Relaxed structures from a DFT study of interstitial F near the interface of amorphous HfO2 on amorphous InGa3Zn2O8

They can include metastable forms and reference structures, such as a clean host or a free molecule. Learned potentials proposed many of the starting structures, and made any amorphous part.

A periodic cell (FGa30Hf40In10O160Zn20, charge -1), relaxed in HSE06:
261
Lattice="11 0 0 0 11 0 0 0 25.96" pbc="T T T"
O 6.319 8.372 0.007
Ga 0.895 4.843 0.169
O 0.649 1.331 0.377
Ga 1.822 9.345 0.559
O 4.524 5.755 0.75
O 4.3 10.994 0.661
O 0.561 8.034 0.81
O 10.289 5.838 0.937
O 3.469 8.466 0.91
Zn 4.766 1.898 0.988
In 9.747 2.449 1.091
O 7.715 9.962 1.312
Zn 7.294 0.858 1.696
O 1.84 5.5 1.667
O 7.197 5.863 1.705
Zn 7.088 7.969 1.79
In 9.781 9.818 1.835
O 1.031 10.357 1.939
Ga 1.4 1.294 2.127
O 6.217 2.634 2.145
Zn 5.703 4.593 2.082
Ga 4.503 9.787 2.094
O 3.152 2.03 2.186
Ga 0.518 6.763 2.257
O 0.585 3.025 2.39
O 9.038 7.788 2.354
O 9.349 0.87 2.468
Ga 8.902 5.621 2.541
In 3.471 6.775 2.45
O 8.903 3.733 2.553
Zn 2.627 3.847 2.705
O 5.22 8.095 2.868
O 5.771 0.069 2.976
O 1.719 7.856 3.136
O 4.223 4.93 3.381
O 10.598 5.793 3.544
O 3.337 10.183 3.469
Zn 7.542 2.892 3.629
Zn 4.046 1.026 3.716
Ga 1.507 9.665 3.72
Ga 0.154 4.066 3.881
O 10.27 9.661 3.98
O 1.162 0.766 4.065
O 8.187 6.068 4.301
In 10.074 0.809 4.5
In 9.032 7.979 4.5
Ga 6.74 10.681 4.465
O 1.887 4.277 4.561
Ga 5.428 7.918 4.72
O 7.085 8.918 4.681
O 8.008 1.006 4.929
O 3.454 6.923 4.885
O 10.234 2.978 5.037
O 6.583 3.606 5.092
Ga 3.437 5.082 5.165
O 3.675 1.989 5.283
Ga 7.201 5.227 5.559
O 1.578 9.316 5.566
O 5.894 6.486 5.721
O 5.846 0.277 5.952
In 1.876 1.303 6.003
Ga 2.731 8.052 6.119
Zn 5.035 2.964 6.196
O 4.54 8.734 6.322
O 10.779 0.362 6.544
O 9.694 7.937 6.463
Zn 10.989 9.354 6.679
Ga 7.426 1.155 6.755
Ga 10.407 3.438 6.806
O 4.049 4.592 6.841
Ga 4.697 10.43 7.08
O 1.014 2.675 7.307
O 7.914 5.23 7.28
O 10.499 5.186 7.277
O 2.975 0.036 7.362
Zn 5.597 7.243 7.426
O 6.303 2.364 7.57
O 9.06 2.368 7.586
Ga 9.076 6.658 7.636
O 1.982 7.491 7.692
O 8.28 10.812 7.766
Ga 9.895 0.673 8.201
O 7.348 7.705 8.224
Zn 0.862 5.943 8.284
O 5.741 10.472 8.566
In 7.643 3.661 8.704
O 0.341 9.886 8.657
Ga 4.159 4.715 8.823
Ga 7.383 9.482 8.829
O 4.486 6.722 8.912
Ga 2.152 10.396 8.89
Zn 1.757 2.685 9.004
O 3.745 2.893 9.08
Zn 5.449 1.565 9.176
O 10.139 6.935 9.23
Ga 2.78 7.448 9.43
O 5.976 4.719 9.517
O 2.298 5.531 9.57
O 3.407 9.231 9.558
O 1.934 0.818 9.984
O 9.899 1.075 10.036
Ga 10.648 8.75 10.004
O 7.124 2.131 10.118
O 8.88 9.437 10.093
In 6.305 6.706 10.177
O 8.749 4.254 10.473
O 6.346 8.911 10.463
O 1.27 7.908 10.571
O 1.151 3.207 10.742
Ga 9.49 5.928 10.745
Ga 4.782 9.938 10.689
O 4.758 0.749 10.754
Ga 8.29 1.031 10.995
O 8.124 7.008 11.144
Zn 0.476 0.482 11.153
In 3.312 2.122 11.189
O 3.65 4.186 11.435
Ga 1.879 4.882 11.428
Ga 7.879 8.944 11.648
Zn 7.23 3.532 11.674
O 10.884 5.279 11.73
O 0.007 9.645 11.829
O 5.216 6.655 11.926
In 10.344 3.136 12.021
O 7.591 10.823 12.169
O 4.391 9.412 12.388
O 8.467 2.186 12.489
Ga 4.798 5.032 12.544
Ga 1.081 8.09 12.486
O 2.083 6.44 12.738
O 0.167 1.33 12.869
O 2.927 1.213 13.01
O 6.006 3.776 13.08
O 1.599 3.957 13.178
Zn 5.649 8.136 13.16
O 7.533 8.434 13.34
O 10.58 7.409 13.4
Zn 10.375 10.455 13.47
Zn 3.351 10.37 13.598
F 8.537 5.439 13.698
Hf 0.254 5.511 13.878
O 2.079 8.688 14.033
Hf 7.38 0.862 14.104
Hf 1.669 2.256 14.114
O 10.313 3.711 14.104
O 4.21 5.295 14.291
Zn 8.828 7.422 14.335
Hf 3.16 6.991 14.632
O 8.878 10.769 14.683
O 5.659 1.845 14.937
O 4.936 7.922 14.946
O 0.304 10.521 15.14
Hf 5.202 3.789 15.213
O 8.454 2.163 15.334
O 1.677 5.749 15.294
O 6.217 10.472 15.268
O 3.13 2.944 15.496
Hf 8.807 4.231 15.489
O 3.128 10.723 15.483
O 10.119 5.835 15.646
O 6.886 4.918 15.67
O 0.748 1.875 15.881
Hf 9.975 0.87 16.076
O 8.06 7.83 16.096
Hf 1.546 9.417 16.171
Hf 4.767 0.535 16.317
Hf 6.246 8.696 16.368
O 2.739 7.68 16.566
O 0.018 8.032 16.799
Hf 0.678 6.09 17.033
O 0.135 3.987 17.066
Hf 1.943 2.946 17.228
O 5.233 3.913 17.22
O 8.515 4.31 17.515
O 10.007 10.378 17.509
O 5.518 7.157 17.581
O 4.847 9.746 17.553
O 6.105 1.143 17.727
Hf 9.15 8.43 17.744
Hf 6.801 5.5 17.793
O 3.561 1.691 17.864
O 9.586 1.815 17.872
O 2.169 10.012 17.939
O 2.251 4.849 18.011
O 7.425 9.549 17.984
Hf 3.694 8.072 18.395
O 1.111 1.687 18.674
O 8.229 6.775 18.662
Hf 10.076 3.627 18.773
Hf 5.308 2.73 18.875
O 10.788 5.746 18.882
O 1.727 7.519 19.053
Hf 10.206 0.429 19.228
Hf 6.591 10.943 19.317
Hf 2.726 0.415 19.352
O 6.159 4.634 19.487
O 3.897 6.409 19.649
O 10.128 8.367 19.568
O 7.003 2.033 19.879
Hf 1.826 5.611 19.893
O 4.704 0.901 20.026
O 3.508 9.397 20.037
O 8.495 10.771 20.144
O 8.856 4.477 20.153
O 0.843 10.69 20.209
O 0.771 3.89 20.273
O 4.181 3.4 20.446
Hf 9.458 6.432 20.39
O 9.915 2.066 20.451
Hf 0.916 8.697 20.534
O 6.249 9.748 20.991
O 2.403 1.547 21.161
Hf 4.764 5.29 21.155
Hf 7.664 3.278 21.29
O 0.41 6.735 21.291
O 8.114 7.648 21.341
Hf 0.611 2.316 21.487
O 2.696 5.573 21.731
Hf 8.197 9.589 21.835
Hf 4.447 9.022 21.852
Hf 4.239 1.977 22.016
O 6.638 4.883 22.008
O 5.34 7.155 22.008
O 10.325 9.426 21.976
O 2.34 8.405 22.089
O 9.122 5.602 22.408
O 6.247 2.144 22.524
O 4.268 10.933 22.536
O 4.248 3.945 22.904
Hf 7.264 6.642 22.927
O 8.71 2.793 22.959
O 0.487 3.459 23.119
Hf 1.678 6.749 23.05
O 0.46 0.925 23.232
O 7.258 8.678 23.504
O 8.73 10.728 23.516
Hf 10.728 10.144 23.767
Hf 9.673 4.366 23.87
O 3.189 1.685 24.034
O 0.399 8.193 23.98
O 4.299 8.9 24.021
Hf 7.119 2.2 24.406
O 3.14 6.345 24.401
O 0.347 5.775 24.494
O 5.822 5.951 24.484
Hf 3.95 10.836 24.558
O 6.105 0.292 24.697
Hf 1.286 2.172 24.653
O 8.545 6.521 24.682
Hf 4.164 4.475 24.768
O 1.938 10.28 24.962
O 8.054 3.915 25.071
Hf 7.531 9.939 25.142
O 5.436 3.002 25.407
Hf 10.235 7.34 25.379
Hf 4.662 7.443 25.363
O 10.7 3.491 25.532
O 2.354 3.815 25.462
O 9.641 9.388 25.525
Zn 7.253 5.487 25.804
O 8.231 1.293 25.898

A periodic cell (FGa30Hf40In10O160Zn20, net moment 1 μB), relaxed in HSE06:
261
Lattice="11 0 0 0 11 0 0 0 25.96" pbc="T T T"
O 6.321 8.381 0.007
Ga 0.891 4.846 0.178
O 0.643 1.329 0.372
Ga 1.823 9.347 0.561
O 4.524 5.755 0.747
O 4.297 10.995 0.659
O 0.565 8.033 0.813
O 10.289 5.842 0.943
O 3.47 8.468 0.911
Zn 4.765 1.899 0.987
In 9.74 2.45 1.086
O 7.719 9.962 1.319
Zn 7.293 0.858 1.698
O 1.84 5.503 1.675
O 7.199 5.867 1.709
Zn 7.092 7.971 1.788
In 9.784 9.819 1.841
O 1.033 10.358 1.943
Ga 1.399 1.295 2.12
O 6.218 2.637 2.145
Zn 5.704 4.595 2.083
Ga 4.503 9.788 2.092
O 3.151 2.03 2.182
Ga 0.521 6.769 2.264
O 0.586 3.025 2.384
In 3.472 6.775 2.448
O 9.044 7.791 2.359
O 9.354 0.873 2.464
Ga 8.907 5.627 2.54
O 8.912 3.737 2.556
Zn 2.626 3.845 2.703
O 5.222 8.094 2.866
O 5.773 0.07 2.968
O 1.724 7.862 3.141
O 4.222 4.926 3.381
O 10.602 5.797 3.549
O 3.346 10.186 3.475
Zn 7.545 2.896 3.622
Zn 4.051 1.032 3.708
Ga 1.519 9.671 3.723
Ga 0.151 4.067 3.87
O 10.265 9.666 3.995
O 1.165 0.769 4.068
O 8.195 6.072 4.306
In 10.077 0.814 4.494
In 9.032 7.983 4.506
Ga 6.744 10.682 4.454
O 1.882 4.263 4.567
Ga 5.43 7.916 4.714
O 7.084 8.921 4.693
O 8.008 1.016 4.911
O 3.455 6.915 4.885
O 10.237 2.982 5.038
O 6.602 3.6 5.102
Ga 3.431 5.075 5.159
O 3.684 2.004 5.272
Ga 7.209 5.229 5.558
O 1.581 9.314 5.57
O 5.898 6.483 5.717
O 5.845 0.29 5.937
In 1.882 1.336 5.99
Ga 2.726 8.042 6.112
Zn 5.042 2.975 6.183
O 4.537 8.731 6.317
O 9.684 7.947 6.481
O 10.782 0.377 6.551
Ga 7.419 1.182 6.722
Zn 10.984 9.368 6.664
Ga 10.412 3.446 6.8
O 4.048 4.595 6.844
Ga 4.692 10.435 7.051
O 1.022 2.696 7.309
O 7.928 5.226 7.28
O 10.511 5.194 7.291
O 2.984 0.061 7.35
Zn 5.579 7.24 7.412
O 6.304 2.375 7.57
O 9.063 2.389 7.591
Ga 9.107 6.636 7.635
O 1.994 7.463 7.691
O 8.27 10.833 7.728
Ga 9.88 0.695 8.186
O 7.337 7.676 8.242
Zn 0.904 5.903 8.276
O 5.734 10.449 8.547
O 0.375 9.863 8.643
In 7.648 3.669 8.706
Ga 7.383 9.481 8.748
Ga 4.162 4.714 8.81
O 4.495 6.723 8.918
Ga 2.165 10.4 8.867
Zn 1.76 2.677 9.007
O 3.751 2.892 9.09
Zn 5.463 1.569 9.158
O 10.117 6.928 9.27
Ga 2.792 7.443 9.425
O 5.978 4.719 9.521
O 3.41 9.23 9.548
O 2.32 5.514 9.579
O 1.948 0.809 9.985
O 9.908 1.069 10.029
Ga 10.679 8.734 9.975
O 8.903 9.444 9.988
O 7.144 2.128 10.119
In 6.33 6.705 10.149
O 6.363 8.903 10.441
O 8.705 4.308 10.502
O 1.294 7.891 10.577
Ga 4.799 9.939 10.639
O 4.804 0.745 10.74
O 1.144 3.198 10.743
Ga 9.5 5.948 10.797
Ga 8.303 1.022 10.988
Zn 0.483 0.457 11.14
In 3.337 2.099 11.171
O 8.139 7.068 11.248
Ga 1.884 4.856 11.434
O 3.643 4.154 11.477
Ga 7.923 9.004 11.521
Zn 7.237 3.528 11.681
O 10.899 5.267 11.742
O 10.976 9.617 11.812
O 5.269 6.607 11.915
In 10.368 3.111 12.041
O 7.662 10.761 12.169
O 4.448 9.417 12.357
O 8.46 2.15 12.494
Ga 1.097 8.07 12.479
Ga 4.816 4.997 12.553
O 2.092 6.4 12.75
O 0.185 1.304 12.871
O 2.975 1.165 12.977
O 6.022 3.744 13.1
Zn 5.594 8.082 13.119
O 1.564 3.882 13.21
O 7.598 8.26 13.233
O 10.613 7.383 13.402
Zn 10.373 10.471 13.458
Zn 3.387 10.329 13.59
F 8.428 5.53 13.753
Hf 0.281 5.473 13.888
O 2.106 8.676 14.005
Hf 7.376 0.911 14.117
Hf 1.739 2.174 14.127
O 10.205 3.765 14.06
O 4.215 5.288 14.29
Zn 9.016 7.375 14.512
Hf 3.156 6.972 14.646
O 8.854 10.769 14.669
O 4.951 7.911 14.915
O 5.665 1.846 14.965
O 0.284 10.511 15.139
Hf 5.188 3.787 15.243
O 6.2 10.455 15.23
O 8.441 2.173 15.338
O 1.682 5.726 15.315
O 3.144 2.925 15.502
Hf 8.764 4.258 15.485
O 3.09 10.766 15.451
O 10.107 5.852 15.639
O 6.85 4.934 15.701
O 0.734 1.885 15.861
Hf 9.965 0.873 16.074
O 8.062 7.925 16.066
Hf 1.541 9.423 16.174
Hf 4.748 0.531 16.323
Hf 6.214 8.706 16.392
O 2.727 7.684 16.56
O 10.997 8.04 16.787
O 0.128 4.005 17.058
Hf 0.681 6.106 17.058
Hf 1.926 2.956 17.231
O 5.206 3.911 17.241
O 8.502 4.319 17.512
O 4.79 9.736 17.504
O 9.979 10.391 17.511
O 5.502 7.152 17.579
O 6.082 1.125 17.736
Hf 6.784 5.494 17.823
Hf 9.131 8.458 17.769
O 3.545 1.687 17.864
O 9.583 1.828 17.861
O 2.136 10.031 17.932
O 2.244 4.855 18.017
O 7.383 9.548 18.009
Hf 3.675 8.059 18.409
O 8.213 6.788 18.645
O 1.098 1.7 18.665
Hf 10.066 3.638 18.773
Hf 5.288 2.725 18.892
O 10.772 5.75 18.88
O 1.709 7.514 19.039
Hf 10.205 0.448 19.229
Hf 2.715 0.423 19.359
Hf 6.595 10.965 19.354
O 6.146 4.628 19.508
O 10.119 8.371 19.57
O 3.884 6.411 19.66
O 6.999 2.038 19.877
Hf 1.816 5.611 19.91
O 4.695 0.904 20.034
O 3.506 9.399 20.023
O 8.837 4.487 20.142
O 0.835 10.695 20.204
O 8.502 10.777 20.152
O 0.758 3.896 20.27
O 9.905 2.08 20.447
Hf 9.45 6.434 20.397
O 4.163 3.403 20.455
Hf 0.905 8.702 20.543
O 6.25 9.762 21.012
O 2.389 1.558 21.156
Hf 4.754 5.289 21.178
Hf 7.656 3.287 21.297
O 0.404 6.737 21.287
O 8.106 7.652 21.336
Hf 0.597 2.326 21.499
O 2.686 5.573 21.742
Hf 8.204 9.59 21.847
Hf 4.44 9.026 21.856
Hf 4.224 1.984 22.031
O 6.631 4.887 22.02
O 5.336 7.161 22.011
O 10.333 9.424 21.98
O 2.335 8.406 22.081
O 9.118 5.602 22.398
O 6.237 2.15 22.519
O 4.249 10.937 22.533
O 4.243 3.955 22.913
Hf 7.265 6.646 22.932
O 8.701 2.806 22.963
O 0.479 3.471 23.123
Hf 1.674 6.752 23.064
O 0.458 0.933 23.231
O 7.279 8.674 23.516
O 8.738 10.733 23.519
Hf 10.735 10.149 23.777
Hf 9.661 4.381 23.884
O 3.184 1.69 24.033
O 0.398 8.195 23.983
O 4.301 8.904 24.017
Hf 7.111 2.199 24.406
O 3.14 6.353 24.403
O 0.346 5.78 24.5
O 5.825 5.958 24.487
Hf 3.945 10.839 24.558
O 6.1 0.292 24.687
Hf 1.28 2.182 24.655
O 8.558 6.49 24.677
Hf 4.161 4.482 24.782
O 1.932 10.278 24.96
O 8.053 3.903 25.09
Hf 7.535 9.951 25.15
O 5.431 3.003 25.407
Hf 10.234 7.344 25.385
Hf 4.666 7.45 25.364
O 10.697 3.495 25.533
O 2.351 3.819 25.469
O 9.644 9.39 25.528
Zn 7.25 5.481 25.809
O 8.222 1.279 25.893

A periodic cell (FGa30Hf40In10O160Zn20, charge +1), relaxed in HSE06:
261
Lattice="11 0 0 0 11 0 0 0 25.96" pbc="T T T"
O 6.316 8.395 0.003
Ga 0.869 4.859 0.183
O 0.608 1.321 0.36
Ga 1.806 9.342 0.566
O 4.502 5.757 0.739
O 4.286 10.995 0.655
O 0.588 7.995 0.783
O 10.257 5.847 0.944
O 3.46 8.473 0.917
Zn 4.741 1.902 0.987
In 9.705 2.459 1.077
O 7.694 9.978 1.323
Zn 7.264 0.872 1.7
O 1.81 5.506 1.682
O 7.171 5.875 1.703
Zn 7.078 7.982 1.792
In 9.754 9.843 1.853
O 0.987 10.351 1.938
Ga 1.361 1.29 2.111
O 6.206 2.635 2.137
Zn 5.686 4.596 2.097
Ga 4.483 9.788 2.095
O 3.112 2.023 2.161
Ga 0.489 6.776 2.267
O 9.042 7.815 2.349
O 0.546 3.018 2.368
O 9.323 0.891 2.471
Ga 8.878 5.642 2.529
In 3.444 6.783 2.45
O 8.903 3.75 2.569
Zn 2.577 3.836 2.679
O 5.21 8.095 2.87
O 5.741 0.071 2.968
O 1.685 7.874 3.143
O 4.176 4.909 3.355
O 3.306 10.193 3.461
Zn 7.529 2.9 3.626
O 10.563 5.812 3.556
Zn 4.019 1.032 3.691
Ga 1.481 9.68 3.727
Ga 0.081 4.063 3.842
O 10.235 9.684 4.017
O 1.127 0.776 4.065
O 8.14 6.113 4.271
Ga 6.72 10.683 4.447
In 10.043 0.827 4.507
O 1.814 4.254 4.543
In 9.026 7.986 4.514
Ga 5.435 7.915 4.716
O 7.081 8.928 4.691
O 3.437 6.904 4.842
O 7.971 1.035 4.907
O 10.184 3.001 5.045
O 6.545 3.658 5.053
Ga 3.362 5.067 5.109
O 3.652 2.035 5.231
Ga 7.192 5.26 5.544
O 1.547 9.31 5.573
O 5.889 6.512 5.768
O 5.816 0.275 5.931
In 1.859 1.382 5.969
Zn 5.005 3.012 6.132
Ga 2.712 8.039 6.063
O 4.502 8.733 6.276
O 9.671 7.934 6.505
O 10.764 0.395 6.573
Ga 7.375 1.177 6.716
Zn 10.949 9.38 6.663
Ga 10.356 3.464 6.807
O 3.924 4.604 6.806
Ga 4.664 10.421 7.035
O 7.999 5.204 7.213
O 2.964 0.084 7.322
O 0.999 2.749 7.287
O 10.518 5.189 7.399
O 6.244 2.381 7.497
Zn 5.526 7.256 7.454
O 9.025 2.409 7.605
Ga 9.128 6.626 7.683
O 2.032 7.411 7.654
O 8.241 10.824 7.708
Zn 1.098 5.768 8.098
Ga 9.826 0.723 8.182
O 7.361 7.608 8.306
O 5.704 10.296 8.53
O 0.364 9.817 8.644
In 7.55 3.736 8.665
Ga 4.072 4.683 8.734
Ga 7.395 9.442 8.725
Ga 2.129 10.416 8.82
Zn 1.728 2.613 8.981
O 4.514 6.866 9.008
Zn 5.435 1.639 9.121
O 3.705 2.852 9.054
O 5.839 4.762 9.235
O 10.025 7.007 9.376
Ga 2.792 7.463 9.409
O 2.387 5.468 9.541
O 3.33 9.262 9.56
O 1.899 0.794 9.968
O 9.925 1.082 10.022
O 7.136 2.191 9.962
Ga 10.671 8.725 9.991
O 8.886 9.489 10.003
In 6.425 6.59 10.106
O 8.203 4.944 10.445
O 6.41 8.878 10.478
Ga 4.812 9.904 10.527
O 4.81 0.707 10.642
O 1.3 7.811 10.582
O 1.272 3.172 10.761
Ga 9.593 6.05 10.909
Ga 8.319 1.349 10.957
Zn 0.453 0.363 11.116
In 3.345 2.049 11.124
Ga 1.987 4.826 11.416
O 3.716 4.091 11.496
Ga 7.848 9.428 11.508
O 8.171 7.122 11.641
O 10.9 5.136 11.753
O 10.962 9.542 11.81
O 5.527 6.404 11.943
O 7.599 0.1 12.189
In 10.698 2.987 12.22
Zn 7.638 4.123 12.186
O 8.703 2.5 12.321
O 4.556 9.357 12.292
Ga 1.144 8 12.457
Ga 4.892 4.855 12.595
O 2.14 6.298 12.737
O 7.955 8.037 12.749
O 0.351 1.126 12.931
O 3.16 1.118 12.945
Zn 5.661 7.974 13.006
O 6.117 3.652 13.243
O 1.603 3.715 13.267
O 10.674 7.267 13.361
Zn 3.492 10.262 13.532
Zn 10.393 10.401 13.47
F 8.422 5.349 13.676
Hf 0.363 5.374 13.923
O 2.168 8.627 13.953
Hf 7.272 0.899 14.207
Hf 1.94 1.98 14.222
O 10.282 3.714 14.205
O 4.255 5.252 14.303
Zn 9.163 7.393 14.543
Hf 3.211 6.945 14.647
O 8.838 10.787 14.608
O 5.037 7.883 14.819
O 5.615 1.837 15.079
O 0.23 10.41 15.173
O 6.183 10.46 15.218
Hf 5.239 3.794 15.312
O 1.724 5.717 15.343
O 3.011 10.883 15.338
O 8.406 2.157 15.353
O 3.18 2.92 15.563
Hf 8.832 4.214 15.589
O 10.106 5.874 15.617
O 6.914 4.938 15.755
O 0.775 1.8 15.888
O 8.103 8.009 15.968
Hf 9.965 0.846 16.059
Hf 1.569 9.409 16.174
Hf 4.678 0.518 16.383
Hf 6.219 8.683 16.37
O 2.786 7.698 16.533
O 0.021 8.035 16.791
O 0.089 3.997 17.03
Hf 0.676 6.096 17.078
Hf 1.898 2.949 17.252
O 5.233 3.932 17.303
O 4.735 9.689 17.406
O 9.926 10.389 17.508
O 8.502 4.284 17.586
O 5.522 7.131 17.555
O 6.049 1.089 17.759
O 9.609 1.825 17.844
Hf 9.124 8.46 17.763
O 3.531 1.678 17.879
Hf 6.792 5.465 17.873
O 2.121 10.098 17.892
O 2.217 4.849 18.019
O 7.344 9.513 18.006
Hf 3.694 8.016 18.42
O 8.219 6.785 18.618
O 1.089 1.731 18.7
Hf 10.085 3.621 18.817
Hf 5.287 2.71 18.933
O 10.77 5.737 18.882
O 1.721 7.508 19.022
Hf 10.21 0.447 19.221
Hf 2.71 0.427 19.389
Hf 6.607 10.962 19.383
O 6.183 4.588 19.576
O 3.896 6.375 19.649
O 10.118 8.365 19.552
O 7.005 2.021 19.882
Hf 1.816 5.607 19.927
O 3.536 9.391 19.988
O 4.688 0.902 20.051
O 8.513 10.763 20.142
O 8.857 4.482 20.173
O 0.841 10.679 20.185
O 0.757 3.902 20.293
O 9.91 2.068 20.443
Hf 9.45 6.436 20.412
O 4.147 3.405 20.469
Hf 0.89 8.695 20.548
O 6.254 9.776 21.031
O 2.374 1.558 21.167
Hf 4.745 5.285 21.222
Hf 7.622 3.308 21.3
O 0.402 6.734 21.279
O 8.097 7.658 21.323
Hf 0.583 2.324 21.523
O 2.682 5.591 21.751
Hf 4.434 9.031 21.862
Hf 8.212 9.593 21.858
O 5.33 7.171 22.004
O 10.339 9.43 21.974
Hf 4.203 1.99 22.061
O 6.619 4.895 22.064
O 2.331 8.412 22.065
O 9.118 5.632 22.402
O 6.216 2.159 22.514
O 4.225 10.939 22.534
O 4.225 3.966 22.929
Hf 7.265 6.661 22.942
O 8.678 2.832 22.957
O 0.463 3.482 23.132
Hf 1.665 6.763 23.082
O 0.454 0.94 23.231
O 7.296 8.68 23.522
O 8.745 10.739 23.519
Hf 10.737 10.155 23.787
Hf 9.641 4.396 23.895
O 3.169 1.693 24.04
O 0.377 8.196 23.973
O 4.295 8.905 24.013
Hf 7.091 2.206 24.407
O 3.128 6.367 24.406
O 0.333 5.787 24.503
O 5.814 5.972 24.488
Hf 3.927 10.837 24.564
O 6.084 0.297 24.672
Hf 1.263 2.196 24.666
O 8.549 6.467 24.681
Hf 4.145 4.496 24.808
O 1.915 10.269 24.96
O 8.049 3.889 25.116
Hf 7.529 9.974 25.159
O 5.415 3.008 25.407
Hf 10.216 7.354 25.39
Hf 4.663 7.46 25.373
O 10.682 3.504 25.536
O 2.334 3.828 25.479
O 9.641 9.397 25.538
Zn 7.229 5.471 25.81
O 8.201 1.265 25.881
